Relaxed surfaces of HfNb2C2 (R-3m)

Miller indices refer to the conventional cell with roughly a = 3.2 Å, c = 22.8 Å. A slab's termination, or an adsorbate's site, needn't be the most stable one. Unless it was free, the lattice is the bulk crystal's, which may come from another functional.

A (01-15) slab with HfNb2 beyond the crystal's formula (C18Hf10Nb20), relaxed in r2SCAN:
48
Lattice="3.1923 0 0 0 17.8183 0 0 0 24.9556" pbc="T T F"
C 0 4.85 7.625
C 1.596 13.818 7.583
Nb 1.596 6.297 7.721
C 1.596 10.448 7.727
Nb 0 15.256 7.685
Hf 1.596 3.29 7.787
Hf 0 12.137 7.756
Nb 0 9.032 8.058
Nb 1.596 17.643 8.069
Nb 0 4.892 9.922
Nb 1.596 13.84 9.885
C 1.596 3.389 10.006
C 0 12.348 9.985
Hf 0 1.734 10.12
Hf 1.596 10.701 10.115
C 1.596 0.046 10.171
C 0 9.008 10.167
Nb 1.596 7.498 10.382
Nb 0 16.374 10.427
Nb 1.596 3.477 12.205
Nb 0 12.416 12.193
C 0 1.978 12.38
C 1.596 10.922 12.365
Hf 1.596 0.314 12.483
Hf 0 9.255 12.472
C 1.596 7.591 12.575
C 0 16.466 12.591
Nb 0 6.093 12.751
Nb 1.596 14.972 12.763
Nb 1.596 11.014 14.528
Nb 0 2.072 14.574
C 1.596 0.562 14.789
Hf 1.596 7.835 14.836
C 0 9.524 14.785
Hf 0 16.687 14.841
C 0 6.181 14.949
Nb 1.596 4.678 15.033
C 1.596 15.04 14.97
Nb 0 13.548 15.071
Nb 1.596 0.537 16.898
Nb 0 9.745 16.887
Nb 0 3.272 17.234
Hf 0 6.28 17.168
Hf 1.596 15.251 17.2
C 0 16.94 17.229
C 1.596 4.72 17.33
Nb 1.596 12.132 17.271
C 0 13.57 17.373

A (01-15) slab with Hf beyond the crystal's formula (C18Hf10Nb18), relaxed in r2SCAN:
46
Lattice="3.1923 0 0 0 17.8183 0 0 0 24.9556" pbc="T T F"
C 1.596 13.88 7.61
C 1.596 10.498 7.73
Nb 0 15.276 7.726
Hf 0 12.216 7.766
C 0 1.646 7.857
Hf 1.596 3.22 7.926
Nb 0 9.123 8.019
Nb 1.596 0.17 8.156
Nb 1.596 13.868 9.92
Nb 0 4.948 9.976
C 0 12.38 9.995
C 1.596 3.468 10.12
C 0 9.057 10.084
Hf 1.596 10.743 10.089
Hf 0 1.813 10.245
C 1.596 0.123 10.254
Nb 1.596 7.531 10.289
Nb 0 16.441 10.428
Nb 0 12.412 12.206
Nb 1.596 3.495 12.337
C 1.596 7.579 12.429
Hf 0 9.245 12.388
C 1.596 10.915 12.363
C 0 1.99 12.527
Hf 1.596 0.325 12.568
Nb 0 6.075 12.618
C 0 16.473 12.593
Nb 1.596 14.976 12.75
Nb 1.596 10.947 14.527
Nb 0 2.039 14.666
Hf 1.596 7.756 14.711
C 0 9.446 14.701
C 0 6.101 14.836
C 1.596 0.512 14.872
Hf 0 16.645 14.867
Nb 1.596 4.622 14.979
Nb 0 13.52 15.036
C 1.596 15.008 14.96
Nb 0 9.4 16.8
Nb 1.596 0.447 16.937
Hf 0 6.349 17.03
C 1.596 7.924 17.099
Nb 1.596 12.112 17.229
Hf 1.596 15.172 17.19
C 0 16.89 17.225
C 0 13.508 17.346
